Relaxed point defects in SnSr2O4 (Pbam)

Each is one defect in a periodic cell, named by the atoms that it adds and removes. Nearby atoms may have rearranged, and its site needn't be the most stable one. Unless it was free, the lattice is the bulk crystal's, which may come from another functional.

O in place of one Sr atom (O49Sn12Sr23, charge -4), loosely relaxed in r2SCAN:
84
Lattice="6.0881 -10.1005 0 6.0881 10.1005 0 6.0881 0 10.1145" pbc="T T T"
O 6.83 -1.918 0.027
Sn 6.049 -0.041 0.023
Sn 3.186 5.108 0.034
Sn 6.099 9.965 0.009
O 6.19 -6.261 1.684
O 8.2 -4.263 1.684
Sr 5.792 -3.797 1.684
Sr 2.694 -1.859 1.683
Sr 8.692 -1.753 1.684
O 10.959 -0.664 1.684
O 4.713 -0.433 1.684
O 1.331 0.325 1.685
O 7.329 0.459 1.684
Sr 3.34 1.864 1.685
Sr 10.203 2.472 1.686
Sr 6.581 3.093 1.684
O 4.517 4.601 1.683
O 9.974 4.811 1.681
O 7.582 5.574 1.686
Sr 5.633 6.91 1.684
Sn 9.275 -4.992 3.334
O 6.831 -1.919 3.342
Sn 6.05 -0.041 3.346
O 8.695 -6.881 3.447
O 10.006 -3.105 3.43
O 13.023 -1.966 3.406
Sn 12.186 -0.136 3.362
O 5.301 1.831 3.426
Sn 8.937 5.135 3.414
O 9.884 6.94 3.42
O 11.263 1.582 3.536
O 8.288 3.217 3.451
Sr 12.551 3.439 4.121
O 7.876 -4.493 4.969
Sr 5.632 -3.237 5.039
Sr 8.681 -1.845 5.03
O 4.784 -0.56 5.049
O 13.507 0.393 5.036
O 10.371 4.581 5.023
Sr 9.521 -8.336 5.085
O 10.523 -5.465 5.114
Sr 11.75 -3.221 5.109
O 10.899 -0.664 5.125
O 7.383 0.458 5.087
Sr 9.51 1.804 5.066
O 7.773 5.577 5.142
Sr 8.704 8.286 5.092
Sr 6.473 3.204 5.227
O 8.343 -6.905 6.673
Sn 9.129 -5.065 6.696
O 6.88 -1.894 6.699
Sn 12.171 -0.022 6.721
O 11.328 1.796 6.715
O 9.885 6.918 6.732
O 9.885 -3.183 6.75
O 12.969 -1.894 6.784
Sn 6.082 -0.022 6.761
O 5.242 1.798 6.771
O 8.34 3.196 6.812
Sn 9.13 5.035 6.786
O 7.772 -4.523 8.339
Sr 12.562 3.204 8.255
Sr 11.719 -3.236 8.442
Sr 8.703 -1.815 8.39
O 10.873 -0.562 8.434
O 7.418 0.394 8.447
O 13.47 0.457 8.396
Sr 9.522 1.765 8.399
Sr 15.595 1.801 8.417
O 10.523 4.635 8.369
Sr 11.749 6.88 8.374
O 10.899 9.438 8.359
O 10.371 -5.518 8.46
O 13.964 -4.492 8.512
Sr 14.769 -1.845 8.453
Sr 12.553 -6.665 9.347
O 11.264 -8.519 9.947
O 8.693 3.22 10.036
O 14.376 3.218 10.03
O 9.883 -3.159 10.061
O 16.094 -3.105 10.053
O 11.388 1.831 10.057
Sn 15.025 5.137 10.066
O 13.023 8.134 10.077

O in place of one Sr atom (O49Sn12Sr23, charge +1, atomic moments summing to 0.9 μB), loosely relaxed in r2SCAN:
84
Lattice="6.0881 -10.1005 0 6.0881 10.1005 0 6.0881 0 10.1145" pbc="T T T"
Sn 9.154 -5.01 0.04
O 3.897 -3.313 0.026
O 6.862 -1.862 0.002
Sn 6.053 -0.004 0.008
O 8.353 3.182 0.004
O 6.938 8.106 0
O 5.289 -8.036 0.146
Sn 6.17 9.974 0.05
O 5.777 -7.068 1.15
O 4.945 -6.003 1.222
O 10.891 -0.486 1.614
O 7.974 -4.393 1.681
Sr 5.782 -3.338 1.681
Sr 2.691 -1.881 1.689
Sr 8.724 -1.82 1.683
O 4.778 -0.526 1.69
O 1.308 0.361 1.663
O 7.365 0.501 1.698
Sr 9.487 1.741 1.745
Sr 3.271 1.901 1.68
Sr 6.468 3.169 1.676
O 4.412 4.578 1.674
O 8.022 5.477 1.692
Sr 5.696 6.806 1.691
Sn 9.151 -5.017 3.334
O 9.985 6.804 3.342
O 8.447 -6.874 3.42
O 9.95 -3.145 3.373
O 6.851 -1.863 3.379
O 12.983 -1.909 3.353
Sn 6.046 -0.007 3.367
Sn 12.195 -0.032 3.356
O 11.274 1.761 3.373
O 5.282 1.857 3.374
O 8.363 3.204 3.375
Sn 8.977 5.096 3.58
Sr 12.588 3.247 4.813
Sr 9.549 -8.28 5.05
O 7.823 -4.49 5.022
O 10.884 -0.527 5.046
O 13.48 0.497 4.997
O 10.457 -5.512 5.061
Sr 5.666 -3.21 5.09
Sr 11.706 -3.184 5.075
Sr 8.685 -1.801 5.056
O 4.777 -0.497 5.107
O 7.374 0.525 5.091
Sr 9.534 1.829 5.104
Sr 6.471 3.222 5.096
O 10.362 4.557 5.093
O 7.743 5.594 5.125
Sr 8.699 8.313 5.057
Sn 9.109 -5.05 6.637
O 8.288 -6.902 6.68
O 12.983 -1.831 6.74
Sn 12.178 0.022 6.727
O 11.39 1.877 6.691
O 9.889 6.952 6.74
O 9.872 -3.172 6.757
O 6.857 -1.808 6.796
Sn 6.09 0.053 6.765
O 5.312 1.906 6.813
O 8.31 3.221 6.772
Sn 9.126 5.074 6.834
O 10.359 -5.58 8.345
Sr 11.759 -3.202 8.401
Sr 8.723 -1.814 8.432
O 10.871 -0.513 8.416
O 13.469 0.53 8.415
Sr 9.559 1.813 8.43
Sr 15.599 1.882 8.388
Sr 12.555 3.215 8.357
O 10.453 4.584 8.412
O 13.85 5.556 8.368
Sr 11.732 6.856 8.42
Sr 12.652 -6.75 8.535
O 13.921 -4.485 8.453
Sr 14.795 -1.77 8.451
O 7.368 0.529 8.543
O 16.961 -0.351 8.588
Sn 9.023 -5.046 9.911
O 8.433 3.233 10.036
O 16.052 -3.147 10.104
O 11.364 1.857 10.11

O in place of one Sr atom (O49Sn12Sr23, charge -1, atomic moments summing to 0.9 μB), loosely relaxed in r2SCAN:
84
Lattice="6.0881 -10.1005 0 6.0881 10.1005 0 6.0881 0 10.1145" pbc="T T T"
Sn 9.165 -5.024 0.035
O 3.874 -3.267 0.012
Sn 6.085 -0.003 0.006
Sn 6.116 10.053 0.017
O 7.992 -4.367 1.681
Sr 5.77 -3.262 1.685
Sr 2.664 -1.859 1.683
Sr 8.744 -1.808 1.682
O 10.917 -0.595 1.683
O 4.808 -0.539 1.683
O 1.339 0.333 1.684
O 7.408 0.512 1.683
Sr 9.681 1.808 1.682
Sr 3.292 1.876 1.681
Sr 6.516 3.16 1.682
O 10.408 4.423 1.724
O 4.431 4.584 1.681
O 7.944 5.511 1.679
Sr 5.7 6.839 1.681
O 5.677 -5.916 1.793
Sn 9.164 -5.024 3.327
Sn 12.205 -0.051 3.35
O 8.484 -6.891 3.416
O 9.97 -3.16 3.381
O 6.88 -1.865 3.369
O 13.003 -1.928 3.383
Sn 6.085 -0.002 3.361
O 11.288 1.718 3.428
O 5.296 1.853 3.374
O 8.342 3.191 3.393
O 9.957 6.843 3.358
Sn 9.032 5.068 3.528
Sr 12.585 3.238 4.743
O 7.851 -4.498 5.012
Sr 8.713 -1.819 5.045
O 13.505 0.468 5.029
Sr 9.563 -8.293 5.054
O 10.473 -5.514 5.069
Sr 5.674 -3.247 5.065
Sr 11.736 -3.21 5.078
O 10.907 -0.585 5.097
O 4.8 -0.523 5.055
O 7.384 0.5 5.065
Sr 9.539 1.798 5.092
Sr 6.49 3.216 5.131
O 10.381 4.535 5.09
O 7.782 5.564 5.114
Sr 8.718 8.297 5.06
O 8.304 -6.903 6.673
Sn 9.122 -5.06 6.654
O 6.902 -1.867 6.725
Sn 12.186 -0.004 6.724
O 11.402 1.86 6.694
O 9.897 6.912 6.721
O 9.897 -3.189 6.76
O 12.99 -1.868 6.754
Sn 6.097 -0.004 6.756
O 5.314 1.861 6.784
O 8.303 3.196 6.806
Sn 9.122 5.04 6.823
Sr 12.578 3.214 8.345
O 10.383 -5.567 8.394
O 7.783 -4.537 8.364
Sr 11.764 -3.247 8.413
Sr 8.718 -1.804 8.419
Sr 14.801 -1.818 8.434
O 10.887 -0.524 8.427
O 7.418 0.471 8.45
O 13.473 0.5 8.415
Sr 9.565 1.806 8.424
Sr 15.629 1.798 8.387
O 10.473 4.587 8.408
Sr 11.736 6.891 8.399
O 10.906 9.517 8.382
O 13.937 -4.5 8.465
Sr 12.59 -6.872 8.726
Sn 9.028 -5.034 9.951
O 11.289 -8.379 10.051
O 16.058 -3.159 10.096
O 12.968 -1.867 10.111
O 11.386 1.853 10.105
O 8.485 3.209 10.06
O 14.435 3.189 10.088
O 13.003 8.175 10.094

O in place of one Sr atom (O49Sn12Sr23, charge -3, atomic moments summing to 0.9 μB), loosely relaxed in r2SCAN:
84
Lattice="6.0881 -10.1005 0 6.0881 10.1005 0 6.0881 0 10.1145" pbc="T T T"
O 6.841 -1.905 0.019
Sn 6.051 -0.034 0.025
Sn 3.125 5.085 0.025
Sn 6.114 9.996 0.006
O 8.146 -4.295 1.68
Sr 5.781 -3.642 1.687
Sr 2.679 -1.866 1.682
Sr 8.708 -1.763 1.683
O 10.951 -0.617 1.68
O 4.721 -0.453 1.683
O 1.335 0.332 1.686
O 7.335 0.471 1.684
Sr 3.313 1.887 1.682
Sr 10.183 2.374 1.689
Sr 6.585 3.091 1.682
O 4.465 4.56 1.681
O 10.102 4.736 1.68
O 7.668 5.567 1.682
Sr 5.642 6.874 1.681
O 6.063 -6.094 1.793
Sn 9.212 -5.014 3.338
O 6.839 -1.906 3.348
Sn 6.05 -0.035 3.341
O 8.557 -6.886 3.445
O 9.989 -3.138 3.42
O 13.009 -1.955 3.402
Sn 12.199 -0.113 3.362
O 5.291 1.839 3.405
O 8.327 3.198 3.427
Sn 8.998 5.107 3.404
O 9.9 6.924 3.409
O 11.311 1.627 3.559
Sr 12.583 3.289 4.646
O 7.859 -4.499 5.013
Sr 5.641 -3.238 5.039
Sr 8.688 -1.851 5.035
Sr 9.558 -8.308 5.077
O 10.487 -5.503 5.107
Sr 11.744 -3.226 5.1
O 10.897 -0.637 5.127
O 4.779 -0.527 5.058
O 13.518 0.427 5.051
O 7.373 0.466 5.071
Sr 9.499 1.781 5.067
Sr 6.484 3.217 5.136
O 10.377 4.56 5.053
O 7.783 5.559 5.104
Sr 8.708 8.286 5.082
O 8.299 -6.905 6.67
Sn 9.123 -5.062 6.708
O 6.883 -1.885 6.707
Sn 12.175 -0.013 6.728
O 11.382 1.849 6.687
O 9.893 6.915 6.726
O 9.893 -3.187 6.756
O 12.973 -1.885 6.774
Sn 6.087 -0.013 6.753
O 5.297 1.851 6.793
O 8.295 3.197 6.811
Sn 9.122 5.04 6.771
Sr 12.574 3.216 8.337
O 10.383 -5.54 8.43
O 7.783 -4.542 8.376
Sr 11.729 -3.233 8.442
Sr 8.708 -1.813 8.398
Sr 14.777 -1.848 8.446
O 10.868 -0.527 8.424
O 7.431 0.432 8.427
O 13.463 0.468 8.41
Sr 9.563 1.794 8.406
Sr 15.592 1.786 8.42
O 10.484 4.596 8.373
Sr 11.744 6.876 8.381
O 10.897 9.474 8.36
O 13.944 -4.501 8.466
Sr 12.592 -6.819 8.797
O 11.328 -8.453 9.932
O 8.545 3.216 10.035
O 9.899 -3.175 10.071
O 16.077 -3.139 10.059
O 11.38 1.84 10.075
O 14.413 3.199 10.053
Sn 15.086 5.107 10.074
O 13.009 8.151 10.077

O in place of one Sn atom (O49Sn11Sr24, charge -2), loosely relaxed in r2SCAN:
84
Lattice="6.0881 -10.1005 0 6.0881 10.1005 0 6.0881 0 10.1145" pbc="T T T"
O 5.32 1.889 0.003
O 8.428 3.136 0.014
O 2.248 3.178 0.021
O 5.496 -8.356 0.2
O 6.399 -9.522 0.448
Sr 2.544 -1.839 1.615
O 4.723 -0.482 1.619
O 7.348 0.496 1.628
O 7.163 -9.364 1.731
O 4.363 -5.548 1.686
O 7.827 -4.563 1.697
Sr 5.622 -3.23 1.662
Sr 8.649 -1.896 1.696
Sr 3.491 1.851 1.656
Sr 6.551 3.24 1.67
O 4.344 4.526 1.67
O 7.832 5.502 1.708
Sr 5.671 6.963 1.651
Sr 6.52 -6.781 1.779
Sr 9.563 1.718 1.766
O 10.403 -0.498 2.414
O 6.832 -1.9 3.319
Sn 6.059 -0.001 3.287
O 5.284 1.904 3.305
O 9.884 6.914 3.345
O 8.365 -6.951 3.384
Sn 9.149 -5.083 3.385
O 9.921 -3.241 3.397
O 12.961 -1.775 3.383
O 8.37 3.153 3.378
Sn 9.132 5.032 3.37
Sn 11.988 0.004 3.54
O 11.37 1.946 3.487
O 4.768 -0.481 4.864
O 7.353 0.498 4.85
Sr 5.663 -3.257 5.018
Sr 8.714 -1.78 5.009
Sr 6.514 3.236 5.015
O 10.443 4.557 5.043
O 7.814 5.55 5.029
Sr 9.585 -8.325 5.066
O 10.452 -5.572 5.056
O 7.832 -4.613 5.058
Sr 11.759 -3.224 5.056
O 13.446 0.518 5.089
Sr 9.495 1.757 5.136
Sr 12.615 3.221 5.118
Sr 8.738 8.325 5.064
O 10.862 -0.508 5.284
O 6.861 -1.924 6.624
Sn 6.103 -0.002 6.627
Sn 9.162 -5.09 6.749
O 9.922 -3.215 6.733
O 5.339 1.93 6.674
O 8.354 3.231 6.719
Sn 9.138 5.061 6.733
O 9.904 6.895 6.705
O 8.408 -6.979 6.768
O 12.981 -1.874 6.756
Sn 12.204 0.006 6.819
O 11.425 1.889 6.785
O 7.73 0.543 7.74
O 10.592 9.61 7.817
Sr 12.676 -6.999 8.409
O 7.856 -4.64 8.392
O 13.914 -4.58 8.44
Sr 11.738 -3.256 8.418
Sr 14.802 -1.837 8.412
Sr 8.631 -1.728 8.392
Sr 15.753 1.714 8.431
Sr 9.599 1.84 8.41
O 10.445 4.548 8.437
Sr 11.784 6.952 8.415
O 10.492 -5.606 8.456
O 10.901 -0.489 8.47
O 13.498 0.516 8.462
Sr 12.662 3.224 8.454
Sn 9.133 -5.059 10.105
O 9.94 -3.211 10.09
O 16.002 -3.186 10.109
O 12.932 -1.882 10.098
Sn 12.169 -0.003 10.108
Sn 9.141 5.044 10.105
O 13.099 7.937 10.091

O in place of one Sn atom (O49Sn11Sr24, charge -4), loosely relaxed in r2SCAN:
84
Lattice="6.0881 -10.1005 0 6.0881 10.1005 0 6.0881 0 10.1145" pbc="T T T"
O 5.496 -8.699 0.002
O 4.945 -7.294 0
O 3.839 -3.204 0
O 9.901 -3.197 0
O 6.856 -1.909 0.001
Sn 6.1 -0.022 0
O 5.343 1.868 0
O 2.306 3.127 0
O 8.309 3.192 0
Sn 3.045 5.024 0
Sn 9.135 5.039 0
O 6.984 7.97 -0.001
O 4.801 -0.51 1.628
O 7.402 0.481 1.628
Sr 6.584 -7.09 1.71
O 7.827 -4.607 1.672
Sr 5.628 -3.28 1.682
Sr 8.694 -1.863 1.698
Sr 2.523 -1.746 1.685
Sr 9.651 1.718 1.694
Sr 3.522 1.807 1.704
Sr 6.553 3.24 1.685
O 4.359 4.544 1.671
O 7.807 5.499 1.727
Sr 5.678 6.971 1.678
O 10.432 4.622 1.768
O 7.705 -9.575 2.354
O 10.54 -0.537 2.379
O 6.872 -1.921 3.321
Sn 6.1 -0.021 3.287
O 5.325 1.88 3.329
O 8.386 -6.909 3.413
Sn 9.138 -5.065 3.374
O 9.897 -3.227 3.398
O 8.384 3.145 3.376
Sn 9.132 5.046 3.374
O 9.879 6.94 3.386
O 12.949 -1.933 3.48
Sn 12.175 -0.023 3.493
O 11.407 1.902 3.482
O 4.807 -0.516 4.852
O 7.385 0.477 4.86
Sr 9.541 -8.367 5.029
Sr 5.655 -3.251 5.025
Sr 8.733 -1.767 5.025
Sr 6.521 3.227 5.023
O 10.452 -5.544 5.051
O 7.815 -4.585 5.06
Sr 11.744 -3.249 5.089
Sr 9.541 1.734 5.085
Sr 12.608 3.228 5.092
O 10.451 4.556 5.063
O 7.815 5.516 5.054
Sr 8.733 8.333 5.09
O 10.895 -0.516 5.262
O 13.473 0.477 5.255
O 6.859 -1.932 6.635
Sn 6.086 -0.02 6.622
O 5.317 1.903 6.633
O 8.384 -6.955 6.738
Sn 9.133 -5.055 6.741
O 9.88 -3.16 6.728
O 8.387 3.191 6.701
Sn 9.138 5.035 6.741
O 9.897 6.873 6.717
O 12.96 -1.921 6.794
Sn 12.188 -0.022 6.828
O 11.413 1.88 6.785
O 10.539 9.564 7.735
O 7.704 0.525 7.762
O 10.432 -5.478 8.346
Sr 12.673 -7.092 8.405
O 13.915 -4.607 8.443
Sr 11.716 -3.279 8.433
Sr 14.782 -1.864 8.417
Sr 8.611 -1.746 8.429
Sr 15.739 1.718 8.422
Sr 9.61 1.806 8.41
Sr 12.642 3.24 8.43
O 10.447 4.543 8.443
O 13.896 5.499 8.387
Sr 11.766 6.97 8.437
O 10.889 -0.51 8.487
O 13.491 0.481 8.487

O in place of one Sn atom (O49Sn11Sr24, charge -1, atomic moments summing to 0.8 μB), loosely relaxed in r2SCAN:
84
Lattice="6.0881 -10.1005 0 6.0881 10.1005 0 6.0881 0 10.1145" pbc="T T T"
O 5.323 1.892 0.001
O 8.436 3.132 0.011
O 2.24 3.184 0.018
O 5.542 -8.454 0.19
O 6.526 -9.519 0.351
O 7.213 -9.395 1.631
O 4.736 -0.472 1.632
O 7.354 0.498 1.638
O 4.361 -5.544 1.68
O 7.828 -4.559 1.698
Sr 5.628 -3.227 1.661
Sr 8.649 -1.888 1.696
Sr 2.602 -1.808 1.676
Sr 3.51 1.87 1.658
Sr 6.558 3.24 1.666
O 4.342 4.526 1.676
O 7.82 5.542 1.679
Sr 5.627 6.938 1.703
Sr 6.525 -6.785 1.77
Sr 9.57 1.711 1.756
O 10.452 -0.516 2.364
O 6.833 -1.892 3.323
Sn 6.069 0.006 3.304
O 5.294 1.904 3.313
O 9.885 6.916 3.348
O 8.356 -6.95 3.38
Sn 9.143 -5.084 3.391
O 9.923 -3.242 3.403
O 12.968 -1.779 3.377
O 8.371 3.162 3.359
Sn 9.13 5.038 3.368
O 11.397 1.928 3.458
Sn 11.984 -0.014 3.562
O 4.769 -0.48 4.878
O 7.362 0.503 4.891
Sr 5.662 -3.258 5.011
Sr 8.706 -1.787 5.004
Sr 6.513 3.221 5.018
O 10.436 4.544 5.036
O 7.814 5.542 5.027
Sr 9.578 -8.314 5.061
O 10.444 -5.575 5.065
O 7.828 -4.606 5.063
Sr 11.76 -3.239 5.071
O 13.441 0.512 5.09
Sr 9.511 1.786 5.115
Sr 12.616 3.213 5.114
Sr 8.736 8.327 5.081
O 10.846 -0.501 5.28
O 6.86 -1.921 6.634
Sn 6.076 -0.011 6.631
O 9.92 -3.215 6.734
O 5.323 1.917 6.681
O 8.348 3.214 6.723
Sn 9.131 5.048 6.73
O 9.901 6.883 6.698
O 8.397 -6.967 6.779
Sn 9.152 -5.085 6.753
O 12.965 -1.875 6.756
Sn 12.198 0.009 6.824
O 11.418 1.889 6.784
O 7.664 0.531 7.84
O 10.594 9.577 7.843
Sr 8.677 -1.723 8.343
Sr 12.664 -6.995 8.403
O 7.839 -4.596 8.423
O 13.912 -4.577 8.436
Sr 11.733 -3.254 8.43
Sr 14.782 -1.85 8.415
Sr 15.735 1.698 8.424
Sr 9.594 1.839 8.416
O 10.439 4.547 8.432
Sr 11.728 6.941 8.369
O 10.484 -5.592 8.46
O 10.894 -0.485 8.47
O 13.494 0.51 8.459
Sr 12.655 3.228 8.456
Sn 9.144 -5.066 10.105
O 9.896 -3.185 10.098
O 16.016 -3.186 10.113
O 12.926 -1.878 10.104
Sn 12.172 0.004 10.11
Sn 9.14 5.046 10.104
O 13.07 8.033 10.091

O in place of one Sn atom (O49Sn11Sr24, charge +1, atomic moments summing to 2.5 μB), loosely relaxed in r2SCAN:
84
Lattice="6.0881 -10.1005 0 6.0881 10.1005 0 6.0881 0 10.1145" pbc="T T T"
Sn 9.119 -5.047 0
O 3.789 -3.16 0.001
O 9.929 -3.179 0.003
O 6.842 -1.89 0.002
Sn 6.095 0.002 0.009
O 5.351 1.892 0.01
O 2.224 3.174 0.008
O 5.276 -8.532 0.092
O 11.59 0.182 0.268
O 10.832 -0.315 1.313
Sr 8.641 -1.857 1.644
Sr 6.573 -6.94 1.745
O 7.827 -4.531 1.673
Sr 5.624 -3.262 1.673
Sr 2.619 -1.685 1.738
O 4.82 -0.477 1.651
O 7.43 0.487 1.667
Sr 3.524 1.88 1.717
Sr 6.506 3.27 1.678
O 10.445 4.507 1.683
O 4.332 4.562 1.688
O 7.829 5.53 1.68
Sr 5.673 6.819 1.697
Sr 9.47 1.905 1.758
O 7.695 -9.524 2.262
O 9.913 -3.129 3.345
O 6.875 -1.881 3.332
Sn 6.101 0.004 3.303
O 8.325 -6.841 3.408
Sn 9.12 -4.998 3.383
O 12.883 -1.856 3.394
O 11.368 1.818 3.393
O 5.348 1.893 3.35
O 8.328 3.207 3.403
Sn 9.122 5.065 3.381
O 9.893 6.928 3.361
Sn 12.394 0.089 3.628
O 4.77 -0.507 4.907
Sr 9.558 -8.273 5.005
O 10.428 -5.506 5.049
Sr 5.661 -3.228 5.024
Sr 8.701 -1.801 5.046
O 7.384 0.491 4.971
Sr 6.491 3.27 5.045
O 7.831 -4.513 5.075
Sr 11.737 -3.212 5.079
O 10.913 -0.473 5.109
Sr 9.547 1.807 5.106
Sr 12.588 3.286 5.107
O 10.418 4.54 5.058
O 7.821 5.561 5.066
Sr 8.71 8.273 5.095
O 13.54 0.518 5.3
Sn 6.015 -0.022 6.561
O 8.36 -6.909 6.747
Sn 9.135 -5.042 6.745
O 6.871 -1.865 6.689
O 5.295 1.888 6.692
Sn 9.123 5.045 6.742
O 9.902 6.895 6.72
O 9.913 -3.176 6.764
O 12.923 -1.883 6.779
Sn 12.161 0 6.847
O 11.406 1.891 6.774
O 8.322 3.181 6.76
O 7.535 0.611 7.955
O 10.686 9.538 7.981
Sr 12.613 -6.928 8.41
O 13.91 -4.566 8.433
O 7.829 -4.544 8.435
Sr 11.736 -3.272 8.449
Sr 14.749 -1.861 8.419
Sr 8.718 -1.774 8.377
Sr 15.62 1.735 8.361
Sr 12.632 3.269 8.446
O 10.426 4.542 8.438
Sr 11.715 6.92 8.379
O 10.456 -5.579 8.451
O 10.851 -0.467 8.472
O 13.472 0.487 8.479
Sr 9.644 1.895 8.463
Sn 9.131 -5.04 10.111
O 14.477 3.169 10.102
O 13.085 8.046 10.113

Sr in place of one O atom (O47Sn12Sr25, charge +2), loosely relaxed in r2SCAN:
84
Lattice="6.0881 -10.1005 0 6.0881 10.1005 0 6.0881 0 10.1145" pbc="T T T"
O 9.982 -3.207 0.02
O 6.803 -1.87 0.025
Sn 10.849 -0.489 0.006
Sn 6.079 0.024 0.037
O 5.381 1.936 0.001
O 2.216 3.066 0.049
O 8.435 3.158 0.019
Sn 3.055 5.026 0.001
O 5.485 -8.54 0.092
Sr 1.518 0.658 0.134
O 6.61 8.593 0.108
Sr 6.448 -6.699 1.745
O 4.349 -5.519 1.69
O 7.848 -4.568 1.673
Sr 5.659 -3.238 1.68
Sr 2.648 -2.03 1.726
Sr 8.611 -1.899 1.728
O 4.628 -0.396 1.66
O 7.332 0.498 1.7
Sr 6.643 3.278 1.689
O 4.361 4.523 1.679
O 7.846 5.586 1.688
Sr 9.555 1.758 1.766
Sr 3.762 2.069 1.762
Sr 5.647 6.856 1.762
O 10.682 -0.572 2.299
O 8.338 -6.954 3.344
O 6.806 -1.887 3.345
Sn 9.138 -5.077 3.407
O 9.949 -3.242 3.399
O 13.055 -1.74 3.379
Sn 6.082 0.015 3.352
O 5.387 1.934 3.403
O 11.522 1.854 3.376
O 8.401 3.184 3.383
Sn 9.164 5.045 3.411
O 9.933 6.911 3.395
Sn 11.995 -0.07 3.758
O 7.427 0.486 4.939
Sr 8.703 -1.823 5.004
O 4.808 -0.461 4.958
Sr 6.53 3.261 5.047
O 7.848 5.571 5.048
Sr 9.597 -8.301 5.085
O 10.438 -5.577 5.065
O 7.843 -4.579 5.051
Sr 11.781 -3.264 5.096
Sr 5.686 -3.249 5.053
Sr 9.537 1.822 5.106
Sr 12.639 3.234 5.093
O 10.457 4.536 5.058
Sr 8.771 8.33 5.13
O 13.459 0.488 5.171
O 10.806 -0.507 5.345
Sn 6.179 0.013 6.623
Sn 9.151 -5.061 6.741
O 9.944 -3.209 6.735
O 6.918 -1.904 6.687
O 5.36 1.893 6.719
O 11.473 1.904 6.742
O 8.353 3.232 6.733
Sn 9.148 5.062 6.737
O 8.387 -6.924 6.761
O 12.939 -1.879 6.768
O 9.941 6.886 6.759
Sn 12.199 0.01 6.904
O 7.705 0.544 7.994
O 10.795 9.527 7.971
Sr 8.737 -1.835 8.326
Sr 9.738 1.961 8.336
Sr 12.606 -6.857 8.37
O 10.464 -5.566 8.448
O 7.85 -4.539 8.449
Sr 14.713 -1.891 8.43
Sr 15.675 1.805 8.393
Sr 11.774 6.875 8.385
O 13.923 -4.579 8.486
Sr 11.746 -3.254 8.452
O 10.857 -0.45 8.516
O 13.491 0.505 8.479
Sr 12.682 3.268 8.45
O 10.434 4.527 8.46
Sn 9.16 -5.064 10.103
O 9.896 -3.182 10.094

Sr in place of one O atom (O47Sn12Sr25, charge +4), relaxed in r2SCAN:
84
Lattice="6.0881 -10.1005 0 6.0881 10.1005 0 6.0881 0 10.1145" pbc="T T T"
O 5.344 -8.264 0.045
Sn 9.112 -5.022 0.004
O 9.932 -3.151 0.004
O 6.836 -1.847 0.022
Sn 6.164 0.045 0.031
O 2.276 3.103 0.043
O 8.368 3.157 0.004
O 7.104 8.528 0.14
Sr 6.477 -6.741 1.686
O 7.844 -4.528 1.666
Sr 5.69 -3.24 1.686
Sr 8.692 -1.801 1.689
O 10.972 -0.5 1.678
O 4.645 -0.426 1.686
O 7.372 0.513 1.69
Sr 9.566 1.804 1.695
Sr 6.622 3.276 1.692
O 10.424 4.541 1.685
O 4.362 4.597 1.69
O 7.843 5.55 1.701
Sr 5.631 6.888 1.683
Sr 3.711 2.26 1.844
Sr 2.634 -2.208 1.869
O 6.842 -1.863 3.344
O 11.453 1.817 3.321
O 8.287 -6.872 3.375
Sn 9.099 -4.991 3.406
O 9.927 -3.144 3.362
O 12.959 -1.788 3.359
Sn 6.071 -0.001 3.38
O 5.383 1.887 3.418
O 8.366 3.151 3.376
Sn 9.169 4.988 3.423
O 9.99 6.825 3.46
Sn 11.995 -0.073 3.607
O 10.41 -5.579 5.012
Sr 8.656 -1.845 5.046
O 4.765 -0.488 5.027
O 7.397 0.471 5.046
O 7.83 5.585 5.027
Sr 9.53 -8.314 5.065
O 7.837 -4.531 5.069
Sr 5.669 -3.265 5.076
Sr 11.754 -3.273 5.055
O 13.412 0.47 5.091
Sr 9.508 1.814 5.057
Sr 12.591 3.236 5.063
Sr 6.479 3.261 5.056
O 10.416 4.5 5.104
Sr 8.712 8.304 5.107
O 10.758 -0.516 5.155
Sn 6.088 0.012 6.646
O 8.34 -6.947 6.736
Sn 9.164 -5.117 6.708
O 9.965 -3.268 6.697
O 5.278 1.849 6.749
O 11.429 1.87 6.713
O 8.277 3.253 6.693
Sn 9.076 5.102 6.706
O 6.792 -1.871 6.752
O 12.898 -1.862 6.761
Sn 12.137 -0.004 6.826
O 9.896 6.928 6.76
Sr 9.675 2.21 8.245
Sr 8.614 -2.165 8.257
Sr 12.592 -6.894 8.426
O 10.426 -5.59 8.436
O 7.825 -4.557 8.431
Sr 11.747 -3.269 8.444
Sr 14.718 -1.85 8.434
O 16.856 -0.562 8.354
O 7.339 0.514 8.42
Sr 15.623 1.826 8.406
Sr 12.662 3.254 8.437
O 10.419 4.565 8.436
Sr 11.666 6.815 8.41
O 13.913 -4.561 8.47
O 10.76 -0.463 8.489
O 13.448 0.508 8.456
Sn 18.003 -0.072 9.918
Sn 9.161 -5.087 10.11
O 9.899 -3.186 10.106
Sr 9.097 0.093 10.063
O 11.327 1.852 10.098
